Relaxed structures from a DFT study of the reaction Si-H* + Si2Cl6 → Si-Si(SiCl3)Cl2* + HCl (ligand exchange on a hydrogen-ended surface; SiCl3 = trichlorosilyl) on Si(111), with one H on each top Si atom

They can include metastable forms, forms that only their symmetry keeps from distorting, and reference structures, such as a clean host or a free molecule. Many lattices were held, and may come from another functional. Learned potentials proposed many of the starting structures, and made any amorphous part.

A slab (6 Cl, 18 H and 56 Si atoms), relaxed in r2SCAN+rVV10 with the first 27 atoms held:
80
Lattice="11.531 0 0 -5.7655 9.9861 0 0 0 30" pbc="T T F"
H 1.922 1.11 6
H 5.765 1.11 6
H 9.609 1.11 6
H 0 4.438 6
H 3.844 4.438 6
H 7.687 4.438 6
H -1.922 7.767 6
H 1.922 7.767 6
H 5.766 7.767 6
Si 1.922 1.11 7.496
Si 5.765 1.11 7.496
Si 9.609 1.11 7.496
Si 0 4.438 7.496
Si 3.844 4.438 7.496
Si 7.687 4.438 7.496
Si -1.922 7.767 7.496
Si 1.922 7.767 7.496
Si 5.766 7.767 7.496
Si 0 0 8.28
Si 3.844 0 8.28
Si 7.687 0 8.28
Si -1.922 3.329 8.28
Si 1.922 3.329 8.28
Si 5.766 3.329 8.28
Si -3.844 6.657 8.28
Si 0 6.657 8.28
Si 3.844 6.657 8.28
Si 0.001 0 10.628
Si 3.844 0 10.629
Si -1.921 3.328 10.628
Si 1.923 3.328 10.629
Si 5.766 3.328 10.629
Si -3.844 6.657 10.628
Si 0.002 6.658 10.625
Si 3.844 6.658 10.627
Si 1.923 9.984 10.626
Si 0.001 2.218 11.416
Si 3.845 2.218 11.417
Si 7.689 2.215 11.41
Si -1.919 5.549 11.409
Si 1.923 5.547 11.411
Si 5.765 5.548 11.413
Si -3.843 8.876 11.415
Si 0.001 8.875 11.411
Si 3.845 8.876 11.413
Si 0.003 2.218 13.767
Si 3.847 2.219 13.769
Si 7.691 2.213 13.758
Si -1.916 5.55 13.757
Si 1.922 5.548 13.76
Si 5.764 5.55 13.763
Si -3.842 8.876 13.766
Si 0.002 8.875 13.76
Si 3.845 8.877 13.762
Si 1.926 1.108 14.528
Si 5.77 1.106 14.524
Si 9.612 1.108 14.526
Si 0.002 4.438 14.524
Si 3.843 4.44 14.524
Si 7.692 4.436 14.498
Si -1.919 7.766 14.524
Si 1.924 7.766 14.523
Si 5.766 7.768 14.526
H 1.925 1.105 16.024
H 5.774 1.095 16.019
H 9.609 1.104 16.022
H 0.003 4.443 16.019
H 3.831 4.448 16.018
H 7.703 4.43 15.986
H -1.912 7.767 16.019
H 1.924 7.766 16.018
H 5.758 7.773 16.021
Cl 5.892 3.465 18.266
Cl 7.569 6.346 18.31
Cl 9.215 3.458 18.462
Si 7.518 4.436 19.01
Si 7.373 4.504 21.329
Cl 5.681 5.5 21.853
Cl 7.308 2.613 22.069
Cl -2.533 5.473 22.071

A slab (6 Cl, 18 H and 56 Si atoms), relaxed in r2SCAN+rVV10 with the first 27 atoms held:
80
Lattice="11.531 0 0 -5.7655 9.9861 0 0 0 30" pbc="T T F"
H 1.922 1.11 6
H 5.765 1.11 6
H 9.609 1.11 6
H 0 4.438 6
H 3.844 4.438 6
H 7.687 4.438 6
H -1.922 7.767 6
H 1.922 7.767 6
H 5.766 7.767 6
Si 1.922 1.11 7.496
Si 5.765 1.11 7.496
Si 9.609 1.11 7.496
Si 0 4.438 7.496
Si 3.844 4.438 7.496
Si 7.687 4.438 7.496
Si -1.922 7.767 7.496
Si 1.922 7.767 7.496
Si 5.766 7.767 7.496
Si 0 0 8.28
Si 3.844 0 8.28
Si 7.687 0 8.28
Si -1.922 3.329 8.28
Si 1.922 3.329 8.28
Si 5.766 3.329 8.28
Si -3.844 6.657 8.28
Si 0 6.657 8.28
Si 3.844 6.657 8.28
Si 3.84 0.001 10.626
Si 7.679 0.009 10.622
Si 1.921 3.323 10.627
Si 5.763 3.333 10.637
Si 9.604 3.323 10.631
Si 0.004 6.649 10.622
Si -3.844 6.657 10.633
Si 3.856 6.651 10.628
Si -5.765 9.984 10.622
Si -0.003 2.213 11.411
Si 3.843 2.219 11.421
Si 7.681 2.225 11.436
Si -1.922 5.543 11.409
Si 1.932 5.544 11.4
Si -3.844 8.877 11.418
Si -0.002 8.868 11.388
Si 3.834 8.877 11.378
Si 5.777 5.545 11.453
Si 1.945 5.548 13.743
Si 0.001 8.865 13.725
Si 3.825 8.875 13.71
Si -0.003 2.206 13.759
Si 3.843 2.216 13.774
Si 7.679 2.21 13.801
Si -1.897 5.554 13.76
Si 5.78 5.556 13.83
Si -3.847 8.883 13.769
Si 1.919 1.113 14.536
Si 5.75 1.076 14.523
Si 9.607 1.087 14.514
Si 0.029 4.43 14.488
Si 3.847 4.432 14.548
Si -1.916 7.773 14.511
Si 1.92 7.765 14.503
Si 5.74 7.806 14.514
Si 7.734 4.439 14.572
H 5.72 0.971 16.007
H 9.596 1.032 16.005
H 1.908 1.119 16.029
H 0.063 4.435 15.975
H 3.799 4.436 16.041
H -1.878 7.773 15.999
H 1.926 7.779 15.998
H 5.644 7.922 15.994
Si 7.802 4.487 16.943
Cl 7.17 6.349 17.615
Cl 6.462 3.106 17.668
Cl -0.698 2.619 18.125
Cl -0.69 5.944 18.245
H -2.612 8.276 18.279
Si -1.861 4.272 18.376
Cl -2.302 9.513 18.427
Cl 8.889 4.211 20.255

A slab (6 Cl, 18 H and 56 Si atoms), relaxed in r2SCAN+rVV10 with the first 27 atoms held:
80
Lattice="11.531 0 0 -5.7655 9.9861 0 0 0 30" pbc="T T F"
H 1.922 1.11 6
H 5.765 1.11 6
H 9.609 1.11 6
H 0 4.438 6
H 3.844 4.438 6
H 7.687 4.438 6
H -1.922 7.767 6
H 1.922 7.767 6
H 5.766 7.767 6
Si 1.922 1.11 7.496
Si 5.765 1.11 7.496
Si 9.609 1.11 7.496
Si 0 4.438 7.496
Si 3.844 4.438 7.496
Si 7.687 4.438 7.496
Si -1.922 7.767 7.496
Si 1.922 7.767 7.496
Si 5.766 7.767 7.496
Si 0 0 8.28
Si 3.844 0 8.28
Si 7.687 0 8.28
Si -1.922 3.329 8.28
Si 1.922 3.329 8.28
Si 5.766 3.329 8.28
Si -3.844 6.657 8.28
Si 0 6.657 8.28
Si 3.844 6.657 8.28
Si 0 0 10.628
Si 3.844 0.001 10.63
Si 7.686 0.002 10.63
Si 1.924 3.324 10.628
Si 5.767 3.328 10.629
Si 9.608 3.324 10.627
Si -3.843 6.66 10.626
Si 0 6.659 10.624
Si 3.842 6.661 10.626
Si 0.001 2.219 11.415
Si 3.846 2.22 11.422
Si 7.687 2.219 11.424
Si -1.92 5.544 11.402
Si 1.921 5.545 11.401
Si 5.766 5.55 11.405
Si -3.844 8.878 11.417
Si 0 8.877 11.416
Si 3.844 8.879 11.415
Si -1.916 5.545 13.746
Si 1.921 5.543 13.745
Si 0 2.215 13.765
Si 3.846 2.225 13.778
Si 7.69 2.224 13.778
Si 5.768 5.558 13.75
Si -3.841 8.88 13.768
Si 0.003 8.877 13.768
Si 3.842 8.877 13.766
Si 1.923 1.112 14.534
Si 5.767 1.109 14.534
Si 9.611 1.108 14.534
Si 0.002 4.436 14.518
Si 3.848 4.453 14.512
Si 7.69 4.453 14.516
Si -1.919 7.759 14.515
Si 1.922 7.755 14.513
Si 5.767 7.77 14.526
H 1.91 1.108 16.03
H 5.767 1.101 16.03
H 9.623 1.106 16.029
H 0.002 4.448 16.015
H 3.847 4.494 16.002
H 7.692 4.495 16.009
H -1.917 7.722 16.007
H 1.922 7.718 16.005
H 5.766 7.761 16.021
Cl 3.864 2.742 18.301
Cl 7.608 2.711 18.267
Cl -1.923 9.421 18.355
Cl 1.831 9.391 18.372
Si 4.552 1.099 19.281
Si 6.907 1.091 19.274
Cl 3.88 1.133 21.198
Cl 7.589 1.152 21.188

A slab (6 Cl, 18 H and 56 Si atoms), relaxed in r2SCAN+rVV10 with the first 27 atoms held:
80
Lattice="11.531 0 0 -5.7655 9.9861 0 0 0 30" pbc="T T F"
H 1.922 1.11 6
H 5.765 1.11 6
H 9.609 1.11 6
H 0 4.438 6
H 3.844 4.438 6
H 7.687 4.438 6
H -1.922 7.767 6
H 1.922 7.767 6
H 5.766 7.767 6
Si 1.922 1.11 7.496
Si 5.765 1.11 7.496
Si 9.609 1.11 7.496
Si 0 4.438 7.496
Si 3.844 4.438 7.496
Si 7.687 4.438 7.496
Si -1.922 7.767 7.496
Si 1.922 7.767 7.496
Si 5.766 7.767 7.496
Si 0 0 8.28
Si 3.844 0 8.28
Si 7.687 0 8.28
Si -1.922 3.329 8.28
Si 1.922 3.329 8.28
Si 5.766 3.329 8.28
Si -3.844 6.657 8.28
Si 0 6.657 8.28
Si 3.844 6.657 8.28
Si 0.001 0 10.628
Si 3.843 0 10.629
Si -1.922 3.328 10.628
Si 1.921 3.328 10.628
Si 5.764 3.329 10.628
Si -3.843 6.657 10.628
Si 0.001 6.658 10.626
Si 3.843 6.658 10.626
Si 1.922 9.985 10.626
Si 0 2.218 11.415
Si 3.843 2.218 11.415
Si 7.687 2.217 11.411
Si -1.919 5.548 11.41
Si 1.923 5.547 11.412
Si 5.764 5.549 11.41
Si -3.843 8.876 11.416
Si 0.001 8.876 11.411
Si 3.845 8.877 11.413
Si 0.001 2.218 13.766
Si 3.845 2.219 13.767
Si 7.689 2.215 13.76
Si 1.923 5.548 13.761
Si -1.916 5.55 13.759
Si 5.763 5.551 13.759
Si -3.843 8.876 13.767
Si 0.002 8.876 13.76
Si 3.845 8.877 13.762
Si 1.923 1.109 14.527
Si 5.768 1.107 14.524
Si 9.61 1.108 14.525
Si 0.003 4.438 14.524
Si 3.844 4.439 14.524
Si 7.689 4.439 14.497
Si -1.919 7.767 14.524
Si 1.924 7.767 14.522
Si 5.766 7.767 14.527
H 1.923 1.109 16.023
H 5.771 1.1 16.019
H 9.608 1.101 16.02
H 0.009 4.443 16.019
H 3.84 4.445 16.019
H 7.689 4.439 15.985
H -1.911 7.769 16.019
H 1.924 7.767 16.018
H 5.76 7.767 16.022
Cl 9.398 3.468 18.325
Cl 6.066 3.482 18.367
Cl 7.746 6.358 18.366
Si 7.744 4.431 19.017
Si 7.773 4.41 21.342
Cl 7.715 2.486 21.993
Cl -2.057 5.306 22.001
Cl 6.155 5.419 22.045

A slab (6 Cl, 18 H and 56 Si atoms), relaxed in r2SCAN+rVV10 with the first 27 atoms held:
80
Lattice="11.531 0 0 -5.7655 9.9861 0 0 0 30" pbc="T T F"
H 1.922 1.11 6
H 5.765 1.11 6
H 9.609 1.11 6
H 0 4.438 6
H 3.844 4.438 6
H 7.687 4.438 6
H -1.922 7.767 6
H 1.922 7.767 6
H 5.766 7.767 6
Si 1.922 1.11 7.496
Si 5.765 1.11 7.496
Si 9.609 1.11 7.496
Si 0 4.438 7.496
Si 3.844 4.438 7.496
Si 7.687 4.438 7.496
Si -1.922 7.767 7.496
Si 1.922 7.767 7.496
Si 5.766 7.767 7.496
Si 0 0 8.28
Si 3.844 0 8.28
Si 7.687 0 8.28
Si -1.922 3.329 8.28
Si 1.922 3.329 8.28
Si 5.766 3.329 8.28
Si -3.844 6.657 8.28
Si 0 6.657 8.28
Si 3.844 6.657 8.28
Si 0.002 0.001 10.625
Si 3.844 -0.001 10.629
Si -1.922 3.328 10.629
Si 1.923 3.328 10.629
Si 5.765 3.328 10.627
Si -3.843 6.657 10.629
Si -0.002 6.655 10.629
Si 3.842 6.658 10.626
Si 1.921 9.984 10.626
Si 0.001 2.218 11.413
Si 3.845 2.218 11.415
Si 7.688 2.215 11.409
Si -1.922 5.546 11.42
Si 1.921 5.547 11.415
Si 5.764 5.549 11.409
Si -3.843 8.876 11.412
Si 0 8.874 11.415
Si 3.846 8.878 11.405
Si 0.003 2.217 13.762
Si 3.846 2.218 13.766
Si 7.687 2.215 13.756
Si -1.923 5.545 13.774
Si 1.922 5.546 13.766
Si 5.763 5.548 13.756
Si -3.843 8.876 13.762
Si 0 8.875 13.766
Si 3.848 8.879 13.751
Si 1.924 1.107 14.526
Si 5.768 1.107 14.525
Si 9.611 1.109 14.521
Si 0.002 4.433 14.528
Si 3.845 4.438 14.525
Si 7.68 4.433 14.513
Si -1.923 7.767 14.526
Si 1.931 7.77 14.514
Si 5.765 7.767 14.518
H 1.923 1.106 16.021
H 5.773 1.109 16.021
H 9.608 1.102 16.017
H 0.012 4.42 16.022
H 3.851 4.441 16.02
H 7.654 4.417 16.003
H -1.931 7.782 16.02
H 1.96 7.787 16.007
H 5.755 7.771 16.014
Cl 0.283 6.825 18.146
Cl 9.344 3.551 18.349
Cl 7.67 6.431 18.298
Si -2.64 5.232 19.4
Si -0.675 6.379 19.883
Cl -1.118 8.095 20.875
Cl 0.519 5.205 21.035
Cl 7.953 4.722 21.13

A slab (6 Cl, 18 H and 56 Si atoms), relaxed in r2SCAN+rVV10 with the first 27 atoms held:
80
Lattice="11.531 0 0 -5.7655 9.9861 0 0 0 30" pbc="T T F"
H 1.922 1.11 6
H 5.766 1.11 6
H 9.609 1.11 6
H 0 4.438 6
H 3.844 4.438 6
H 7.687 4.438 6
H -1.922 7.767 6
H 1.922 7.767 6
H 5.766 7.767 6
Si 1.922 1.11 7.496
Si 5.766 1.11 7.496
Si 9.609 1.11 7.496
Si 0 4.438 7.496
Si 3.844 4.438 7.496
Si 7.687 4.438 7.496
Si -1.922 7.767 7.496
Si 1.922 7.767 7.496
Si 5.766 7.767 7.496
Si 0 0 8.28
Si 3.844 0 8.28
Si 7.687 0 8.28
Si -1.922 3.329 8.28
Si 1.922 3.329 8.28
Si 5.766 3.329 8.28
Si -3.844 6.658 8.28
Si 0 6.658 8.28
Si 3.844 6.658 8.28
Si 0.002 0 10.628
Si -1.921 3.328 10.629
Si 1.923 3.328 10.628
Si 5.766 3.327 10.628
Si -3.843 6.657 10.628
Si 0.002 6.658 10.626
Si 3.843 6.658 10.626
Si -1.921 9.985 10.628
Si 1.923 9.984 10.626
Si 0.001 2.218 11.416
Si 3.844 2.217 11.415
Si 7.689 2.216 11.411
Si -1.918 5.549 11.41
Si 1.923 5.547 11.411
Si 5.764 5.548 11.41
Si -3.842 8.876 11.414
Si 0.002 8.876 11.412
Si 3.845 8.876 11.412
Si 0.002 2.219 13.766
Si 3.845 2.218 13.765
Si 7.69 2.215 13.761
Si -1.917 5.55 13.758
Si 1.922 5.548 13.76
Si 5.762 5.55 13.758
Si -3.843 8.875 13.765
Si 0.002 8.876 13.761
Si 3.846 8.877 13.762
Si 1.924 1.108 14.526
Si 5.768 1.108 14.525
Si 9.612 1.108 14.526
Si 0.002 4.439 14.524
Si 3.842 4.438 14.522
Si 7.688 4.439 14.499
Si -1.919 7.767 14.523
Si 1.924 7.767 14.522
Si 5.766 7.767 14.524
H 1.924 1.106 16.021
H 5.77 1.104 16.02
H 9.609 1.103 16.022
H 0.007 4.444 16.019
H 3.838 4.444 16.017
H 7.689 4.44 15.988
H -1.91 7.769 16.017
H 1.925 7.766 16.017
H 5.759 7.767 16.019
Cl 6.001 3.631 18.399
Cl 9.33 3.567 18.418
Cl 7.721 6.479 18.361
Si 7.68 4.569 19.06
Si 7.663 4.602 21.386
Cl 6.015 5.597 22.035
Cl 7.625 2.693 22.08
Cl -2.195 5.54 22.059

A slab (5 Cl, 17 H and 56 Si atoms), relaxed in r2SCAN+rVV10 with the first 27 atoms held:
78
Lattice="11.531 0 0 -5.7655 9.9861 0 0 0 30" pbc="T T F"
H 1.922 1.11 6
H 5.765 1.11 6
H 9.609 1.11 6
H 0 4.438 6
H 3.844 4.438 6
H 7.687 4.438 6
H -1.922 7.767 6
H 1.922 7.767 6
H 5.766 7.767 6
Si 1.922 1.11 7.496
Si 5.765 1.11 7.496
Si 9.609 1.11 7.496
Si 0 4.438 7.496
Si 3.844 4.438 7.496
Si 7.687 4.438 7.496
Si -1.922 7.767 7.496
Si 1.922 7.767 7.496
Si 5.766 7.767 7.496
Si 0 0 8.28
Si 3.844 0 8.28
Si 7.687 0 8.28
Si -1.922 3.329 8.28
Si 1.922 3.329 8.28
Si 5.766 3.329 8.28
Si -3.844 6.657 8.28
Si 0 6.657 8.28
Si 3.844 6.657 8.28
Si 0.001 -0.001 10.621
Si 3.841 0 10.626
Si 7.679 0.009 10.622
Si 1.923 3.324 10.627
Si 5.765 3.333 10.636
Si 9.606 3.326 10.633
Si 0.005 6.649 10.623
Si -3.843 6.657 10.633
Si 3.857 6.651 10.628
Si -0.001 2.214 11.411
Si 3.845 2.218 11.419
Si 7.683 2.225 11.435
Si -1.92 5.546 11.416
Si 1.935 5.545 11.401
Si -3.845 8.877 11.414
Si -0.001 8.868 11.388
Si 3.835 8.878 11.375
Si 5.779 5.545 11.453
Si 1.948 5.546 13.744
Si 0 8.862 13.725
Si 3.825 8.875 13.706
Si -0.003 2.208 13.76
Si 3.845 2.216 13.77
Si 7.681 2.213 13.799
Si -1.898 5.557 13.771
Si 5.782 5.557 13.828
Si -3.848 8.882 13.763
Si 1.921 1.111 14.531
Si 5.752 1.075 14.517
Si 9.607 1.086 14.511
Si 0.03 4.432 14.491
Si 3.852 4.431 14.549
Si -1.92 7.78 14.521
Si 1.922 7.764 14.502
Si 5.738 7.807 14.511
Si 7.733 4.438 14.578
H 5.713 0.973 16.001
H 9.598 1.027 16.002
H 1.916 1.11 16.026
H 0.071 4.433 15.977
H 3.809 4.429 16.042
H -1.899 7.805 16.013
H 1.933 7.78 15.996
H 5.642 7.93 15.99
Si 7.793 4.487 16.948
Cl 7.115 6.32 17.608
Cl 6.508 3.052 17.678
Cl -0.715 2.631 18.111
Cl -0.675 5.955 18.231
Si -1.86 4.299 18.369
Cl 8.903 4.238 20.254

A slab (5 Cl, 17 H and 56 Si atoms), relaxed in r2SCAN+rVV10 with the first 27 atoms held:
78
Lattice="11.531 0 0 -5.7655 9.9861 0 0 0 30" pbc="T T F"
H 1.922 1.11 6
H 5.765 1.11 6
H 9.609 1.11 6
H 0 4.438 6
H 3.844 4.438 6
H 7.687 4.438 6
H -1.922 7.767 6
H 1.922 7.767 6
H 5.766 7.767 6
Si 1.922 1.11 7.496
Si 5.765 1.11 7.496
Si 9.609 1.11 7.496
Si 0 4.438 7.496
Si 3.844 4.438 7.496
Si 7.687 4.438 7.496
Si -1.922 7.767 7.496
Si 1.922 7.767 7.496
Si 5.766 7.767 7.496
Si 0 0 8.28
Si 3.844 0 8.28
Si 7.687 0 8.28
Si -1.922 3.329 8.28
Si 1.922 3.329 8.28
Si 5.766 3.329 8.28
Si -3.844 6.657 8.28
Si 0 6.657 8.28
Si 3.844 6.657 8.28
Si 0.004 0.002 10.626
Si 3.839 0.002 10.627
Si 7.681 0 10.623
Si -1.922 3.328 10.634
Si 1.92 3.329 10.623
Si 5.766 3.33 10.632
Si -3.838 6.655 10.636
Si -0.012 6.651 10.627
Si 3.857 6.658 10.621
Si 0.002 2.219 11.419
Si 3.84 2.222 11.413
Si 7.688 2.218 11.417
Si 5.776 5.546 11.431
Si 1.929 5.555 11.374
Si -3.843 8.875 11.422
Si -0.006 8.87 11.399
Si 3.841 8.88 11.388
Si -1.928 5.538 11.452
Si 1.932 5.567 13.703
Si -0.01 8.859 13.74
Si 3.835 8.882 13.725
Si 0.007 2.219 13.771
Si 3.838 2.227 13.761
Si 7.686 2.193 13.771
Si -1.921 5.53 13.828
Si 5.765 5.556 13.793
Si -3.844 8.877 13.775
Si 1.927 1.11 14.535
Si 5.749 1.088 14.494
Si 9.62 1.097 14.526
Si 0.051 4.444 14.511
Si 3.828 4.454 14.507
Si -1.924 7.766 14.546
Si 1.923 7.771 14.5
Si 5.746 7.791 14.518
Si 7.666 4.399 14.575
H 1.933 1.117 16.03
H 5.732 1.054 15.981
H 9.619 1.051 16.017
H 0.202 4.481 15.99
H 3.783 4.498 15.998
H -1.887 7.809 16.038
H 1.928 7.758 15.995
H 5.672 7.857 16.004
Si 7.702 4.327 16.944
Cl -1.918 3.88 17.584
Cl 7.237 6.202 17.66
Cl 4.523 2.722 18.12
Cl 7.348 0.988 18.305
Si 6.54 2.86 18.39
Cl 6.869 3.596 20.261

A slab (5 Cl, 17 H and 56 Si atoms), relaxed in r2SCAN+rVV10 with the first 27 atoms held:
78
Lattice="11.531 0 0 -5.7655 9.9861 0 0 0 30" pbc="T T F"
H 1.922 1.11 6
H 5.765 1.11 6
H 9.609 1.11 6
H 0 4.438 6
H 3.844 4.438 6
H 7.687 4.438 6
H -1.922 7.767 6
H 1.922 7.767 6
H 5.766 7.767 6
Si 1.922 1.11 7.496
Si 5.765 1.11 7.496
Si 9.609 1.11 7.496
Si 0 4.438 7.496
Si 3.844 4.438 7.496
Si 7.687 4.438 7.496
Si -1.922 7.767 7.496
Si 1.922 7.767 7.496
Si 5.766 7.767 7.496
Si 0 0 8.28
Si 3.844 0 8.28
Si 7.687 0 8.28
Si -1.922 3.329 8.28
Si 1.922 3.329 8.28
Si 5.766 3.329 8.28
Si -3.844 6.657 8.28
Si 0 6.657 8.28
Si 3.844 6.657 8.28
Si -0.001 0 10.621
Si 3.841 0.001 10.626
Si 7.688 0.014 10.628
Si -1.922 3.329 10.634
Si 1.923 3.325 10.625
Si 5.771 3.325 10.636
Si 3.849 6.645 10.623
Si -0.004 6.664 10.623
Si 7.684 6.655 10.633
Si 0.002 2.217 11.411
Si 3.846 2.217 11.415
Si -1.921 5.548 11.418
Si 1.916 5.549 11.39
Si 5.77 5.538 11.437
Si -3.849 8.877 11.409
Si 0.005 8.886 11.401
Si 3.841 8.867 11.377
Si 7.693 2.229 11.454
Si 1.911 5.552 13.727
Si 0.013 8.896 13.744
Si 3.835 8.858 13.707
Si 0.006 2.211 13.759
Si 3.843 2.217 13.765
Si 7.706 2.228 13.83
Si 5.759 5.543 13.801
Si -1.9 5.563 13.774
Si -3.855 8.877 13.757
Si 1.925 1.105 14.528
Si 5.765 1.117 14.546
Si 9.636 1.064 14.508
Si 0.014 4.43 14.522
Si 3.809 4.437 14.515
Si -1.912 7.796 14.491
Si 1.921 7.765 14.503
Si 5.747 7.774 14.512
Si 7.713 4.475 14.581
H 9.703 0.925 15.987
H 1.922 1.1 16.023
H 5.732 1.083 16.039
H 0.044 4.429 16.014
H 3.703 4.44 15.999
H -1.896 7.834 15.977
H 1.935 7.764 15.998
H 5.697 7.803 16.003
Si 7.786 4.505 16.952
Cl 9.013 2.983 17.613
Cl 5.897 4.141 17.687
Cl -3.841 8.03 18.141
Cl -0.92 6.43 18.22
Si -2.944 6.213 18.372
Cl 8.179 5.552 20.256

A slab (5 Cl, 17 H and 56 Si atoms), relaxed in r2SCAN+rVV10 with the first 27 atoms held:
78
Lattice="11.531 0 0 -5.7655 9.9861 0 0 0 30" pbc="T T F"
H 1.922 1.11 6
H 5.766 1.11 6
H 9.609 1.11 6
H 0 4.438 6
H 3.844 4.438 6
H 7.687 4.438 6
H -1.922 7.767 6
H 1.922 7.767 6
H 5.766 7.767 6
Si 1.922 1.11 7.496
Si 5.766 1.11 7.496
Si 9.609 1.11 7.496
Si 0 4.438 7.496
Si 3.844 4.438 7.496
Si 7.687 4.438 7.496
Si -1.922 7.767 7.496
Si 1.922 7.767 7.496
Si 5.766 7.767 7.496
Si 0 0 8.28
Si 3.844 0 8.28
Si 7.687 0 8.28
Si -1.922 3.329 8.28
Si 1.922 3.329 8.28
Si 5.766 3.329 8.28
Si -3.844 6.658 8.28
Si 0 6.658 8.28
Si 3.844 6.658 8.28
Si 0 0 10.622
Si 3.84 0.002 10.627
Si 7.689 0.014 10.627
Si -1.921 3.33 10.633
Si 1.922 3.325 10.626
Si 5.771 3.324 10.636
Si 3.85 6.644 10.622
Si -0.003 6.665 10.623
Si 7.686 6.655 10.633
Si 0.001 2.217 11.415
Si 3.845 2.218 11.419
Si -1.919 5.549 11.417
Si 1.917 5.548 11.389
Si 5.772 5.538 11.433
Si -3.848 8.877 11.413
Si 0.005 8.887 11.4
Si 3.842 8.866 11.375
Si 7.694 2.229 11.452
Si 1.913 5.551 13.727
Si 0.013 8.896 13.743
Si 3.835 8.857 13.705
Si 0.003 2.21 13.765
Si 3.843 2.218 13.772
Si 7.705 2.226 13.827
Si 5.76 5.542 13.797
Si -1.898 5.562 13.771
Si -3.853 8.876 13.763
Si 1.923 1.105 14.532
Si 5.766 1.114 14.548
Si 9.631 1.061 14.511
Si 0.016 4.43 14.523
Si 3.813 4.44 14.518
Si -1.909 7.793 14.493
Si 1.921 7.763 14.501
Si 5.746 7.771 14.511
Si 7.714 4.475 14.578
H 9.684 0.916 15.989
H 1.92 1.102 16.027
H 5.746 1.07 16.041
H 0.05 4.442 16.015
H 3.712 4.462 16.003
H -1.888 7.826 15.98
H 1.939 7.765 15.996
H 5.687 7.789 16.002
Si 7.797 4.493 16.948
Cl 9.098 3.026 17.595
Cl 5.926 4.027 17.673
Cl -3.879 8.043 18.116
Cl -0.971 6.44 18.268
Si -2.998 6.223 18.382
Cl 8.077 5.577 20.259

A slab (5 Cl, 17 H and 56 Si atoms), relaxed in r2SCAN+rVV10 with the first 27 atoms held:
78
Lattice="11.531 0 0 -5.7655 9.9861 0 0 0 30" pbc="T T F"
H 1.922 1.11 6
H 5.765 1.11 6
H 9.609 1.11 6
H 0 4.438 6
H 3.844 4.438 6
H 7.687 4.438 6
H -1.922 7.767 6
H 1.922 7.767 6
H 5.766 7.767 6
Si 1.922 1.11 7.496
Si 5.765 1.11 7.496
Si 9.609 1.11 7.496
Si 0 4.438 7.496
Si 3.844 4.438 7.496
Si 7.687 4.438 7.496
Si -1.922 7.767 7.496
Si 1.922 7.767 7.496
Si 5.766 7.767 7.496
Si 0 0 8.28
Si 3.844 0 8.28
Si 7.687 0 8.28
Si -1.922 3.329 8.28
Si 1.922 3.329 8.28
Si 5.766 3.329 8.28
Si -3.844 6.657 8.28
Si 0 6.657 8.28
Si 3.844 6.657 8.28
Si 3.841 0.001 10.626
Si 7.68 0.01 10.622
Si 1.923 3.323 10.627
Si 5.766 3.334 10.636
Si 9.607 3.327 10.632
Si 0.005 6.649 10.623
Si -3.842 6.657 10.633
Si 3.857 6.651 10.628
Si -5.764 9.985 10.622
Si -0.001 2.214 11.412
Si 3.846 2.219 11.419
Si 7.684 2.226 11.434
Si -1.92 5.547 11.416
Si 1.934 5.545 11.4
Si -3.844 8.877 11.415
Si 0 8.869 11.388
Si 3.835 8.878 11.376
Si 5.779 5.545 11.452
Si 1.946 5.546 13.743
Si 0.001 8.864 13.725
Si 3.825 8.875 13.706
Si -0.003 2.207 13.76
Si 3.846 2.218 13.771
Si 7.683 2.213 13.798
Si -1.898 5.557 13.77
Si 5.782 5.556 13.827
Si -3.847 8.882 13.765
Si 1.922 1.112 14.53
Si 5.755 1.077 14.517
Si 9.607 1.086 14.511
Si 0.029 4.431 14.491
Si 3.851 4.432 14.547
Si -1.917 7.78 14.521
Si 1.921 7.764 14.501
Si 5.739 7.805 14.511
Si 7.733 4.439 14.578
H 5.723 0.976 16.001
H 9.595 1.028 16.002
H 1.918 1.111 16.025
H 0.068 4.433 15.977
H 3.804 4.434 16.039
H -1.89 7.803 16.013
H 1.93 7.778 15.995
H 5.642 7.922 15.99
Si 7.791 4.496 16.95
Cl 7.155 6.348 17.605
Cl 6.47 3.094 17.678
Cl -0.726 2.611 18.11
Cl -0.668 5.931 18.249
Si -1.866 4.282 18.374
Cl 8.892 4.213 20.257
